Relaxed structures from a DFT study of interstitial C near the interface of SiO2 on the polar faces of 4H-SiC

They can include metastable forms and reference structures, such as a clean host or a free molecule. Learned potentials proposed many of the starting structures, and made any amorphous part.

A periodic cell (C183H16O126Si240, charge -2), relaxed in HSE06:
565
Lattice="10.6704 11.089 0 -11.524 11.089 0 -0.8096 0.6209 25.9901" pbc="T T T"
C 4.054 4.637 0.511
C 3.628 15.731 0.501
C -7.935 7.631 0.635
C 3.162 7.628 0.634
C 4.503 12.727 0.648
C 0.964 5.304 0.734
C -4.948 6.867 0.71
C 6.151 6.866 0.708
C -2.831 9.034 0.709
C 8.268 9.035 0.709
C -3.57 12.14 0.736
C 7.531 12.14 0.741
C -6.595 12.726 0.655
C 0.538 16.394 0.727
C 1.881 2.386 0.772
C -1.088 3.057 0.802
C -1.919 6.071 0.814
C 0.175 8.293 0.809
C -5.799 9.821 0.789
C 5.299 9.821 0.785
C -8.785 10.566 0.77
C 2.31 10.565 0.76
C -0.686 11.205 0.765
C 10.419 11.207 0.779
C 1.452 13.476 0.754
C -1.517 14.145 0.794
C -4.498 14.983 0.787
C 6.6 14.983 0.787
C -2.345 17.16 0.811
C -0.249 19.383 0.811
Si 2.746 5.856 1.183
Si -7.903 13.99 1.245
Si 3.193 13.996 1.229
Si 2.319 16.946 1.179
Si -6.227 8.09 1.343
Si 4.871 8.09 1.339
Si -4.07 10.331 1.281
Si 7.028 10.33 1.283
Si -5.793 16.223 1.305
Si 5.303 16.221 1.303
Si 0.601 3.584 1.401
Si -2.367 4.324 1.404
Si -0.232 6.589 1.447
Si -3.249 7.325 1.359
Si 1.887 8.824 1.351
Si -1.123 9.504 1.385
Si -7.069 11.047 1.373
Si 4.027 11.048 1.368
Si -10.071 11.756 1.395
Si 1.018 11.756 1.375
Si -4.934 13.269 1.361
Si 6.163 13.268 1.362
Si 0.174 14.673 1.391
Si -2.793 15.413 1.399
Si -0.658 17.678 1.444
Si -3.675 18.414 1.357
Si 1.462 19.913 1.355
Si -1.548 20.593 1.389
Si -1.901 12.458 1.503
Si 9.199 12.459 1.511
C 2.746 5.847 3.128
C 3.185 14.005 3.14
C 2.318 16.941 3.123
C -3.227 7.322 3.237
C -6.225 8.076 3.221
C 4.875 8.074 3.214
C 1.898 8.81 3.23
C -4.07 10.316 3.195
C 7.03 10.315 3.192
C -7.068 11.041 3.247
C 4.022 11.046 3.24
C 1.018 11.763 3.239
C -4.939 13.244 3.241
C 6.159 13.243 3.241
C -7.91 13.992 3.167
C -5.802 16.204 3.2
C 5.293 16.204 3.198
C -3.651 18.41 3.235
C 1.474 19.901 3.236
C 0.614 3.613 3.273
C -2.368 4.36 3.269
C -0.227 6.575 3.295
C -1.105 9.526 3.261
C -10.061 11.763 3.268
C -1.936 12.481 3.331
C 9.17 12.481 3.339
C 0.184 14.706 3.26
C -2.795 15.45 3.266
C -0.653 17.666 3.292
C -1.528 20.614 3.264
Si 2.335 4.132 3.832
Si 4.443 6.347 3.832
Si -4.51 8.574 3.841
Si 6.588 8.574 3.841
Si 2.727 12.294 3.825
Si -6.222 14.48 3.849
Si 4.871 14.477 3.848
Si 1.906 15.224 3.823
Si 4.015 17.433 3.829
Si 0.202 1.9 3.933
Si -0.659 4.848 3.901
Si -3.667 5.596 3.862
Si 1.492 7.078 3.858
Si -1.521 7.809 3.895
Si -7.495 9.311 3.871
Si 3.602 9.307 3.865
Si 0.613 10.035 3.882
Si -2.378 10.755 3.904
Si 8.721 10.755 3.907
Si -5.359 11.521 3.867
Si 5.738 11.518 3.87
Si -8.345 12.273 3.865
Si -0.231 12.993 3.918
Si -3.236 13.727 3.894
Si 7.863 13.723 3.901
Si -1.086 15.939 3.897
Si -4.092 16.688 3.861
Si 1.065 18.168 3.856
Si -1.947 18.898 3.896
Si 0.188 21.121 3.887
C 2.339 4.133 5.738
C -3.662 5.596 5.747
C 4.453 6.346 5.728
C 1.491 7.08 5.745
C -4.51 8.567 5.735
C 6.596 8.559 5.731
C 3.612 9.301 5.743
C 2.696 12.315 5.681
C -6.22 14.47 5.742
C 4.873 14.47 5.74
C 1.902 15.236 5.724
C -4.087 16.686 5.747
C 4.022 17.437 5.727
C 1.062 18.175 5.745
C 0.194 1.901 5.802
C -0.66 4.853 5.773
C -1.516 7.812 5.771
C -7.49 9.308 5.76
C 0.616 10.04 5.77
C -2.38 10.759 5.779
C 8.726 10.755 5.777
C -5.359 11.507 5.754
C 5.737 11.495 5.753
C -8.344 12.267 5.762
C -0.257 13.005 5.781
C -3.244 13.727 5.768
C 7.862 13.719 5.771
C -1.092 15.949 5.768
C -1.94 18.901 5.772
C 0.197 21.126 5.773
Si 3.966 11.079 6.306
Si 0.635 3.634 6.388
Si -2.377 4.357 6.377
Si 2.763 5.855 6.392
Si -0.215 6.584 6.373
Si -3.234 7.327 6.364
Si -6.213 8.067 6.373
Si 4.896 8.073 6.381
Si -9.189 8.805 6.392
Si 1.916 8.812 6.391
Si -1.087 9.538 6.403
Si -4.085 10.278 6.399
Si 7.019 10.262 6.407
Si -7.064 11.029 6.394
Si -10.047 11.764 6.409
Si 1.027 11.782 6.399
Si -1.963 12.493 6.388
Si 9.141 12.483 6.399
Si -4.949 13.228 6.38
Si 6.141 13.217 6.385
Si -7.918 13.988 6.392
Si 3.166 13.995 6.399
Si 0.204 14.729 6.38
Si -2.803 15.453 6.377
Si -5.798 16.199 6.364
Si 5.294 16.196 6.366
Si 2.328 16.944 6.386
Si -0.644 17.674 6.375
Si -3.658 18.415 6.373
Si -1.508 20.624 6.404
C 3.641 11.338 8.037
C -2.37 4.355 8.249
C -0.209 6.587 8.244
C -3.233 7.331 8.235
C 6.146 13.204 8.244
C -5.788 16.163 8.241
C 5.296 16.207 8.243
C -0.63 17.676 8.246
C -3.636 18.398 8.246
C 0.641 3.634 8.261
C 2.769 5.858 8.286
C 4.944 7.987 8.262
C -6.204 8.067 8.264
C -9.172 8.81 8.278
C 1.918 8.806 8.269
C -1.093 9.539 8.282
C 7.144 10.211 8.272
C -4.087 10.276 8.286
C -7.063 11.024 8.287
C -10.044 11.768 8.294
C 0.918 11.813 8.272
C -1.999 12.493 8.254
C 9.137 12.471 8.267
C -4.96 13.206 8.258
C -7.918 13.978 8.287
C 3.154 14.069 8.283
C 0.2 14.737 8.252
C -2.796 15.441 8.25
C 2.324 16.972 8.278
C -1.454 20.615 8.281
Si -1.065 3.097 8.849
Si -1.931 6.112 8.823
Si -1.49 14.194 8.846
Si -4.53 14.925 8.838
Si 6.554 14.931 8.829
Si -2.345 17.19 8.829
Si 1.061 5.356 8.911
Si -4.928 6.828 8.887
Si -7.902 7.582 8.916
Si 3.224 7.601 8.931
Si 0.211 8.309 8.899
Si -2.799 9.042 8.902
Si -5.788 9.784 8.921
Si -8.765 10.531 8.917
Si 2.216 10.586 8.858
Si -11.76 11.267 8.911
Si -0.723 11.289 8.907
Si -3.672 12.006 8.916
Si 7.408 11.964 8.928
Si -6.651 12.744 8.941
Si 4.428 12.758 8.93
Si -9.619 13.497 8.926
Si 1.473 13.51 8.916
Si -7.488 15.701 8.92
Si 3.588 15.734 8.919
Si 0.63 16.443 8.908
Si -5.331 17.858 8.898
Si -0.196 19.387 8.904
Si -3.139 20.104 8.91
Si 5.595 9.548 9.083
C 4.472 10.823 9.134
C -1.042 3.088 10.709
C -1.927 6.117 10.669
C -1.471 14.177 10.706
C -4.532 14.912 10.688
C 6.564 14.936 10.678
C -2.343 17.195 10.675
C 1.06 5.343 10.818
C -4.924 6.829 10.781
C -7.893 7.576 10.82
C 3.221 7.577 10.836
C 0.201 8.292 10.786
C -2.799 9.04 10.794
C -5.785 9.783 10.824
C -8.765 10.528 10.804
C 2.254 10.536 10.751
C -11.758 11.27 10.803
C -0.69 11.279 10.797
C -3.653 12.004 10.824
C 7.443 11.987 10.84
C -9.614 13.5 10.83
C 1.474 13.507 10.828
C -7.479 15.694 10.826
C 3.607 15.724 10.824
C 0.633 16.431 10.817
C -5.328 17.863 10.798
C -0.202 19.376 10.793
C -3.161 20.108 10.808
C -6.646 12.738 10.868
C 4.432 12.837 10.874
C 5.496 9.612 10.974
Si 4.104 10.956 10.992
Si -2.366 4.35 11.085
Si -2.785 15.433 11.093
Si -5.325 5.085 11.38
Si -0.25 6.565 11.39
Si -3.208 7.294 11.381
Si -9.183 8.8 11.419
Si 1.912 8.827 11.404
Si -1.076 9.543 11.387
Si -4.073 10.273 11.436
Si -10.05 11.767 11.408
Si 1.042 11.769 11.404
Si 6.153 13.247 11.443
Si -5.738 16.153 11.4
Si -0.67 17.644 11.396
Si -3.621 18.373 11.396
Si -1.474 20.62 11.405
Si -1.519 1.417 11.452
Si 0.604 3.623 11.453
Si 2.775 5.853 11.453
Si 4.945 7.996 11.542
Si -6.187 8.056 11.459
Si 7.096 10.242 11.513
Si -7.072 10.997 11.478
Si -1.942 12.511 11.45
Si -4.917 13.24 11.451
Si -7.923 13.991 11.499
Si 3.166 14.009 11.515
Si 0.181 14.707 11.451
Si 2.343 16.94 11.451
C -2.353 4.332 12.809
C -2.782 15.42 12.816
C -5.275 5.075 13.263
C -0.277 6.528 13.292
C -3.189 7.262 13.277
C -9.205 8.793 13.293
C 1.889 8.798 13.281
C -1.075 9.552 13.258
C -4.072 10.272 13.326
C -10.04 11.765 13.267
C 1.05 11.767 13.262
C -5.7 16.153 13.285
C -0.701 17.614 13.297
C -3.609 18.349 13.296
C -1.486 20.642 13.277
C -1.505 1.449 13.435
C 0.569 3.624 13.408
C 2.791 5.853 13.36
C -6.17 8.049 13.402
C 7.065 10.275 13.386
C -7.071 10.976 13.403
C 4.034 10.957 13.411
C -1.94 12.537 13.427
C -4.898 13.255 13.383
C 6.195 13.258 13.377
C 0.138 14.712 13.407
C 2.361 16.946 13.358
C 4.933 8.019 13.466
C -7.937 14.006 13.461
C 3.148 14.013 13.473
Si -0.902 4.79 13.837
Si -3.457 5.428 13.782
Si -1.492 7.81 13.835
Si -1.323 15.873 13.839
Si -3.879 16.518 13.796
Si -1.913 18.896 13.85
Si -2.748 2.871 13.863
Si -6.538 6.288 13.912
Si 4.558 6.282 13.948
Si 1.433 7.081 13.883
Si -10.464 10.041 13.885
Si 0.632 10.046 13.869
Si -2.358 10.769 13.919
Si 5.718 11.496 13.947
Si 2.77 12.198 13.934
Si -3.161 13.962 13.871
Si 4.92 14.489 13.948
Si 1.003 18.156 13.892
Si 0.228 1.873 13.988
Si 2.249 4.196 14.036
Si -4.425 8.517 13.952
Si 6.679 8.52 13.986
Si -7.531 9.209 14.028
Si 3.575 9.246 14.019
Si 8.752 10.774 13.961
Si -5.347 11.51 13.963
Si -8.357 12.235 13.959
Si -0.194 12.955 13.986
Si -6.17 14.489 13.963
Si 1.824 15.274 14.039
C -2.375 4.403 15.124
C -2.796 15.485 15.131
H 1.27 7.139 15.333
H 0.841 18.24 15.339
O -6.305 6.159 15.545
O -1.553 7.936 15.469
O -10.401 10.209 15.531
O 0.67 10.211 15.518
O -1.953 19.02 15.484
O 4.78 6.112 15.578
O 7.029 8.547 15.62
O -4.1 8.555 15.586
O 3.308 8.914 15.647
O -2.36 10.507 15.553
O 8.797 10.505 15.594
O -5.46 11.525 15.584
O 5.692 11.546 15.582
O -8.562 12.121 15.592
O 2.516 12.135 15.58
O -6.013 14.676 15.602
O 5.093 14.715 15.584
O 0.434 1.652 15.653
O 2.002 4.471 15.659
O -7.759 8.937 15.651
O -0.016 12.739 15.654
O 1.552 15.582 15.657
Si -2.603 8.996 16.111
Si -2.999 20.083 16.135
H -2.393 4.447 16.209
Si -9.985 11.632 16.212
Si 1.107 11.632 16.196
H -2.809 15.525 16.216
Si -6.345 15.955 16.531
Si 4.758 15.995 16.503
H -0.702 1.753 17.076
Si 2.404 5.119 17.094
O 2.452 6.73 17.108
Si -8.02 8.242 17.104
Si 3.071 8.237 17.099
Si -5.313 11.842 17.143
Si 5.801 11.845 17.135
H -1.13 12.824 17.07
Si 1.973 16.222 17.084
O 2.017 17.838 17.095
O -4.08 12.863 17.33
O 7.022 12.879 17.347
O -7.651 15.619 17.424
O 3.452 15.657 17.396
O -4.832 5.272 17.646
O -2.345 8.942 17.682
O -6.64 12.564 17.747
O 4.463 12.556 17.737
O -5.259 16.321 17.666
O -2.738 20.024 17.706
O -6.567 8.185 17.798
O 4.526 8.194 17.799
O -9.868 11.49 17.817
O 1.224 11.482 17.804
O -1.071 1.559 17.947
O -5.049 10.415 17.877
O 6.067 10.419 17.875
O -1.508 12.635 17.94
O -9.015 9.092 18.061
O 2.069 9.074 18.066
O 1.502 4.574 18.325
O 1.083 15.682 18.326
Si -2.915 13.24 18.381
Si 8.188 13.252 18.388
O -2.374 3.785 18.522
O -2.811 14.86 18.523
Si -5.527 9.069 18.64
Si 5.574 9.076 18.632
O -2.15 6.483 18.718
O -2.585 17.562 18.723
Si -2.709 7.992 18.927
Si -9.621 10.313 18.93
Si 1.479 10.313 18.918
Si -3.135 19.073 18.939
O -4.318 8.078 19.042
O -4.744 19.165 19.034
Si -6.984 13.301 19.15
Si 4.124 13.305 19.131
Si -5.23 5.037 19.236
O -8.547 13.679 19.296
O 2.562 13.693 19.275
Si -5.657 16.113 19.259
O 5.045 14.577 19.418
Si -2.41 5.077 19.492
O -6.065 14.568 19.458
Si -2.839 16.155 19.493
Si 1.46 14.801 19.643
Si 1.876 3.706 19.651
H -6.276 5.939 19.709
O 0.073 10.026 19.658
H -6.697 17.027 19.723
O -0.36 21.102 19.653
O -3.346 12.54 19.777
O 7.764 12.555 19.786
O -6.241 9.54 19.998
O 4.872 9.554 19.995
O -3.89 5.233 20.127
O 2.516 10.656 20.142
O -4.313 16.306 20.142
O 0.517 3.012 20.194
O -8.591 10.646 20.16
O 0.103 14.1 20.184
O -2.049 8.601 20.255
O -6.569 12.236 20.281
O 4.532 12.253 20.278
O -2.481 19.677 20.274
O -1.328 4.855 20.665
Si -7.044 10.752 20.67
Si 4.06 10.766 20.659
O -1.745 15.939 20.655
Si -1.002 9.691 20.811
Si -1.433 20.774 20.814
O 2.429 4.654 20.875
O 2.009 15.745 20.872
Si -0.521 3.601 21.3
O -1.849 10.974 21.315
O 9.253 10.975 21.314
Si -2.849 12.249 21.278
Si 8.253 12.252 21.284
Si -0.939 14.685 21.289
O -1.553 2.457 21.749
O -1.979 13.545 21.73
O 1.052 6.693 21.763
O 0.625 17.782 21.761
O -0.24 9.009 22.068
O -0.66 20.1 22.069
Si 1.654 5.244 22.176
O -6.579 10.677 22.221
O 4.515 10.688 22.215
O -4.176 12.026 22.202
O 6.925 12.024 22.204
Si 1.23 16.332 22.172
O 0.413 4.217 22.492
O -0.009 15.301 22.485
Si 0.194 7.632 22.765
Si -0.23 18.721 22.764
Si -5.476 11.531 23.063
Si 5.621 11.533 23.06
O -1.126 6.791 23.223
O -1.552 17.881 23.219
O 2.535 5.495 23.509
O 2.109 16.588 23.504
O -6.308 12.662 23.831
O 4.798 12.668 23.832
O 1.146 7.916 24.046
O 0.722 19.007 24.045
O -2.267 4.464 24.125
O -2.694 15.554 24.119
O -7.406 14.793 24.241
O 3.688 14.794 24.234
O -1.341 2.039 24.342
O -6.025 6.003 24.317
O -7.168 8.192 24.284
O 3.929 8.19 24.283
O -4.43 8.256 24.298
O -8.728 10.121 24.347
O 2.366 10.117 24.34
O -2.392 10.379 24.348
O -4.934 10.661 24.298
O 6.161 10.658 24.293
O -0.007 11.263 24.342
O -1.781 13.123 24.328
O -6.455 17.09 24.321
O -4.856 19.345 24.299
O -11.104 11.257 24.351
O -8.899 12.674 24.379
O 2.203 12.671 24.371
O -2.82 21.476 24.356
Si -1.51 5.879 24.494
Si -1.937 16.969 24.489
Si -7.847 16.266 24.619
Si 3.251 16.269 24.613
Si -5.786 7.521 24.837
Si 5.311 7.521 24.837
Si -8.663 8.568 24.78
Si 2.434 8.566 24.779
Si -3.789 9.681 24.848
Si 7.308 9.683 24.849
Si -7.447 13.296 24.762
Si 3.653 13.297 24.758
Si -9.604 11.329 24.922
Si 1.493 11.328 24.913
Si -1.474 11.633 24.9
Si 9.627 11.636 24.911
Si -2.303 3.127 25.073
Si -2.735 14.215 25.065
O -0.103 5.672 25.312
O -0.529 16.764 25.305
O -2.55 6.765 25.37
O -4.088 13.241 25.35
O 7.018 13.238 25.355
O -2.976 17.854 25.367
H 0.987 3.016 25.668
H -0.657 8.867 25.706
H -6.639 10.453 25.687
H 4.462 10.453 25.683
H 0.556 14.11 25.651
H -5.278 15.591 25.683
H 5.822 15.591 25.683
H -1.078 19.96 25.708
